Relaxed crystal structures

AlPO4 (F-43m), relaxed in PBE:
{"group": "F-43m", "cell": {"a": 7.554}, "sites": [["Al", "4a", 0, 0, 0], ["P", "4c", 0.25, 0.25, 0.25], ["O", "16e", 0.1329, 0.1329, 0.1329]]}

AlB3O6 (I212121), relaxed in PBE:
{"group": "I2_12_12_1", "cell": {"a": 13.982, "b": 10.5, "c": 5.113}, "sites": [["Al", "4b", 0.25, 0.9066, 0], ["B", "4a", 0.4171, 0, 0.25], ["B", "8d", 0.4334, 0.1708, 0.5869], ["O", "4a", 0.3144, 0, 0.25], ["O", "8d", 0.4666, 0.0865, 0.3941], ["O", "8d", 0.3412, 0.1674, 0.6697], ["O", "4c", 0, 0.25, 0.3037]]}

AlB3O6 (C2221), relaxed in PBE:
{"group": "C222_1", "cell": {"a": 12.564, "b": 8.078, "c": 5.393}, "sites": [["Al", "4b", 0, 0.1221, 0.25], ["B", "4a", 0.1765, 0, 0], ["B", "8c", 0.34, 0.1427, 0.931], ["O", "4a", 0.0623, 0, 0], ["O", "4a", 0.3939, 0, 0], ["O", "8c", 0.2283, 0.1374, 0.9151], ["O", "8c", 0.3914, 0.2839, 0.8784]]}

AlB3O6 (C2), relaxed in PBE:
{"group": "C2", "cell": {"a": 12.406, "b": 8.779, "c": 7.238, "beta": 95.38}, "sites": [["Al", "4c", 0.922, 0.0321, 0.8486], ["B", "4c", 0.1423, 0.9516, 0.7754], ["B", "4c", 0.1725, 0.8817, 0.4646], ["B", "4c", 0.295, 0.7967, 0.7262], ["O", "4c", 0.0707, 0.0096, 0.8958], ["O", "4c", 0.1111, 0.9581, 0.5896], ["O", "4c", 0.2365, 0.884, 0.8464], ["O", "4c", 0.2615, 0.7977, 0.537], ["O", "4c", 0.1434, 0.8895, 0.2809], ["O", "4c", 0.3795, 0.7132, 0.7963]]}

AlB3O6 (C2/c), relaxed in PBE:
{"group": "C2/c", "cell": {"a": 6.911, "b": 13.577, "c": 5.392, "beta": 97.31}, "sites": [["Al", "4e", 0, 0.045, 0.25], ["B", "4e", 0, 0.2684, 0.25], ["B", "8f", 0.1689, 0.4229, 0.3281], ["O", "4e", 0, 0.1709, 0.25], ["O", "4e", 0, 0.4754, 0.25], ["O", "8f", 0.1642, 0.0255, 0.5748], ["O", "8f", 0.1729, 0.3227, 0.3098]]}

AlPO4 (Cm), relaxed in PBE:
{"group": "Cm", "cell": {"a": 9.701, "b": 16.189, "c": 5.134, "beta": 121.8}, "sites": [["Al", "2a", 0, 0, 0], ["Al", "4b", 0.2145, 0.1781, 0.6162], ["P", "2a", 0.211, 0, 0.7086], ["P", "4b", 0.487, 0.3203, 0.8883], ["O", "2a", 0.0518, 0, 0.3861], ["O", "2a", 0.1705, 0, 0.962], ["O", "4b", 0.0513, 0.1886, 0.672], ["O", "4b", 0.1322, 0.188, 0.221], ["O", "4b", 0.3077, 0.0792, 0.7404], ["O", "4b", 0.3625, 0.2524, 0.8193], ["O", "4b", 0.4019, 0.4052, 0.8396]]}
